Relaxed structures: Fm-3m Co2FeAl(110) on Pnma CaSnO3(100)

2 cells of Co2FeAl(110) on 1 of CaSnO3(100), with [001] along [001]; the film is strained by −1.2% and −2.4% in the plane and +2.0% along its normal. The learned potential PET-MAD placed the film on the substrate, for up to three pairs of terminations. DFT then relaxed up to 6 Å on each side of the interface, with the rest of the substrate held and the rest of the film rigid, and the same atoms of each slab alone.

The interface (12 Al, 14 Ca, 24 Co, 12 Fe, 42 O and 14 Sn atoms), relaxed in r2SCAN+rVV10:
118
Lattice="5.5101 0 0 0 7.8854 0 0 0 44.8" pbc="T T F"
O 3.823 0.141 7.031
O 3.823 3.803 7.031
O 0.665 1.971 7.69
Ca 2.985 5.915 7.667
Sn 5.473 0.09 8.075
Ca 2.873 1.973 8.051
Sn 5.473 3.852 8.075
O 5.249 5.913 8.117
O 1.73 4.329 9.019
O 1.729 7.498 9.021
O 4.532 0.382 9.832
O 4.531 3.558 9.83
O 2.195 1.971 10.542
Ca 0.1 5.914 10.519
Sn 2.762 0.019 10.79
Sn 2.761 3.922 10.791
O 3.309 5.913 10.956
Ca 5.467 1.971 11.185
O 1.115 4.371 11.961
O 1.115 7.458 11.962
O 3.842 0.425 12.515
O 3.842 3.517 12.515
O 0.57 1.971 13.438
Ca 2.678 5.914 13.35
Sn 0 0 13.656
Sn 0 3.943 13.656
O 4.94 5.914 13.874
Ca 2.832 1.971 13.962
O 1.668 4.368 14.797
O 1.668 7.46 14.797
O 4.423 0.425 15.356
O 4.423 3.517 15.356
Ca 0.077 5.914 16.191
O 2.185 1.971 16.28
Sn 2.755 0 16.497
Sn 2.755 3.943 16.497
O 3.325 5.914 16.715
Ca 5.433 1.971 16.803
O 1.087 4.368 17.639
O 1.087 7.46 17.639
O 3.842 0.425 18.198
O 3.842 3.517 18.198
Ca 2.678 5.914 19.033
O 0.57 1.971 19.121
Sn 0 0 19.339
Sn 0 3.943 19.339
Ca 2.832 1.971 19.645
O 4.94 5.914 19.556
O 1.668 4.368 20.48
O 1.668 7.46 20.48
O 4.419 0.429 21.009
O 4.418 3.517 21.007
Ca 0.115 5.91 21.929
O 2.227 1.973 21.968
Sn 2.771 3.962 22.162
Sn 2.771 7.873 22.16
Ca 5.44 1.974 22.389
O 3.371 5.918 22.355
O 1.205 4.431 23.438
O 1.194 7.393 23.419
O 3.944 0.397 23.801
O 3.954 3.548 23.782
O 0.7 1.969 24.504
Ca 2.764 5.945 24.669
Ca 2.828 1.996 24.958
Sn 0.037 0.074 25.087
Sn 0.026 3.857 25.093
O 5.048 5.917 25.335
O 2.287 4.267 26.29
O 2.298 7.721 26.251
Co 4.992 2.239 27.468
Al 3.587 0.252 27.55
Al 3.606 4.194 27.591
Co 4.995 6.162 27.585
Fe 0.772 0.23 27.67
Co 2.182 2.255 27.715
Fe 0.794 4.213 27.723
Co 2.181 6.16 27.674
Co 4.94 0.25 29.612
Co 2.208 0.261 29.622
Fe 3.578 2.226 29.608
Co 2.203 4.2 29.644
Co 4.944 4.207 29.641
Fe 3.572 6.171 29.609
Al 0.793 2.222 29.654
Al 0.818 6.176 29.664
Co 2.2 2.228 31.65
Fe 0.818 0.258 31.654
Al 3.574 0.256 31.652
Co 4.949 2.226 31.657
Fe 0.817 4.199 31.665
Al 3.575 4.198 31.664
Co 2.199 6.171 31.66
Co 4.95 6.171 31.664
Co 2.196 0.254 33.672
Co 4.951 0.254 33.672
Al 0.819 2.226 33.672
Fe 3.574 2.226 33.672
Co 2.196 4.197 33.672
Co 4.951 4.197 33.672
Al 0.819 6.168 33.672
Fe 3.574 6.168 33.672
Fe 0.819 0.254 35.706
Al 3.574 0.254 35.706
Co 2.196 2.226 35.706
Co 4.951 2.226 35.706
Fe 0.819 4.197 35.706
Al 3.574 4.197 35.706
Co 2.196 6.168 35.706
Co 4.951 6.168 35.706
Co 2.196 0.254 37.741
Co 4.951 0.254 37.741
Al 0.819 2.226 37.741
Fe 3.574 2.226 37.741
Co 2.196 4.197 37.741
Co 4.951 4.197 37.741
Al 0.819 6.168 37.741
Fe 3.574 6.168 37.741

The strained slab of Fm-3m Co2FeAl(110) alone (12 Al, 24 Co and 12 Fe atoms), relaxed in r2SCAN+rVV10:
48
Lattice="5.5101 0 0 0 7.8854 0 0 0 24" pbc="T T F"
Al 3.67 0.284 6.881
Al 3.67 4.226 6.881
Fe 0.915 0.284 7.034
Co 2.29 2.255 6.969
Co 5.051 2.255 6.969
Fe 0.915 4.226 7.034
Co 2.29 6.198 6.969
Co 5.051 6.198 6.969
Co 2.301 0.283 8.967
Co 5.04 0.283 8.967
Al 0.915 2.255 8.998
Fe 3.671 2.255 8.961
Co 2.301 4.226 8.967
Co 5.04 4.226 8.967
Al 0.915 6.197 8.998
Fe 3.671 6.198 8.961
Fe 0.916 0.283 11
Al 3.671 0.283 11.004
Co 2.296 2.254 10.994
Co 5.045 2.254 10.995
Fe 0.916 4.226 11
Al 3.671 4.226 11.004
Co 2.296 6.197 10.994
Co 5.045 6.197 10.995
Co 2.293 0.283 13.017
Co 5.048 0.283 13.017
Al 0.916 2.254 13.017
Fe 3.671 2.254 13.017
Co 2.293 4.225 13.017
Co 5.048 4.225 13.017
Al 0.916 6.197 13.017
Fe 3.671 6.197 13.017
Fe 0.916 0.283 15.052
Al 3.671 0.283 15.052
Co 2.293 2.254 15.052
Co 5.048 2.254 15.052
Fe 0.916 4.225 15.052
Al 3.671 4.225 15.052
Co 2.293 6.197 15.052
Co 5.048 6.197 15.052
Co 2.293 0.283 17.086
Co 5.048 0.283 17.086
Al 0.916 2.254 17.086
Fe 3.671 2.254 17.086
Co 2.293 4.225 17.086
Co 5.048 4.225 17.086
Al 0.916 6.197 17.086
Fe 3.671 6.197 17.086
